Relaxed structures: Im-3m W(110) on Im-3m Fe(110)

3 cells of W(110) on 4 of Fe(110), with [1-1-1] along [001]; the film is strained by +4.4% and +4.4% in the plane and −3.1% along its normal. The learned potential PET-MAD placed the film on the substrate, for up to three pairs of terminations. DFT then relaxed up to 6 Å on each side of the interface, with the rest of the substrate held and the rest of the film rigid, and the same atoms of each slab alone.

The interface (Fe24W18), relaxed in r2SCAN+rVV10:
42
Lattice="1.6483 2.3311 0 -6.5933 4.6621 0 0 0 38.4" pbc="T T F"
Fe -1.648 1.166 7.699
Fe 0.824 1.166 7.699
Fe -4.945 3.497 7.699
Fe -2.473 3.497 7.699
Fe 0 0 9.718
Fe -3.297 2.331 9.718
Fe -0.824 2.331 9.718
Fe -4.121 4.662 9.718
Fe -1.648 1.166 11.736
Fe 0.824 1.165 11.736
Fe -4.945 3.497 11.736
Fe -2.473 3.497 11.736
Fe -1.649 4.662 13.75
Fe -0.822 2.328 13.751
Fe -4.122 4.663 13.751
Fe -4.942 6.99 13.75
Fe 0.819 1.158 15.779
Fe -4.935 3.501 15.777
Fe -2.464 3.498 15.755
Fe -0.007 3.491 15.756
Fe -0.853 2.268 17.794
Fe -3.268 2.381 17.796
Fe -4.084 4.71 17.8
Fe -4.971 6.95 17.801
W 0.517 1.181 19.962
W -4.538 3.471 19.963
W -1.167 3.497 19.991
W -1.169 1.163 22.124
W -2.837 3.493 22.121
W -4.478 5.823 22.124
W 0.468 1.161 24.28
W -4.475 3.493 24.279
W -1.18 3.493 24.275
W -1.179 1.161 26.43
W -2.827 3.492 26.43
W -4.476 5.823 26.43
W 0.471 1.158 28.603
W -4.474 3.489 28.603
W -1.177 3.489 28.603
W -1.173 1.154 30.666
W -2.821 3.485 30.666
W -4.47 5.816 30.666

The strained slab of Im-3m W(110) alone (W18), relaxed in r2SCAN+rVV10:
18
Lattice="1.6483 2.3311 0 -6.5933 4.6621 0 0 0 24" pbc="T T F"
W 0.474 1.162 6.694
W -4.471 3.494 6.694
W -1.174 3.493 6.694
W -1.176 1.162 8.751
W -2.824 3.493 8.751
W -4.472 5.824 8.751
W 0.472 1.162 10.929
W -4.473 3.493 10.929
W -1.176 3.493 10.929
W -1.176 1.163 13.081
W -2.825 3.494 13.081
W -4.473 5.825 13.081
W 0.474 1.16 15.254
W -4.471 3.491 15.254
W -1.174 3.491 15.254
W -1.17 1.156 17.317
W -2.818 3.487 17.317
W -4.467 5.818 17.317
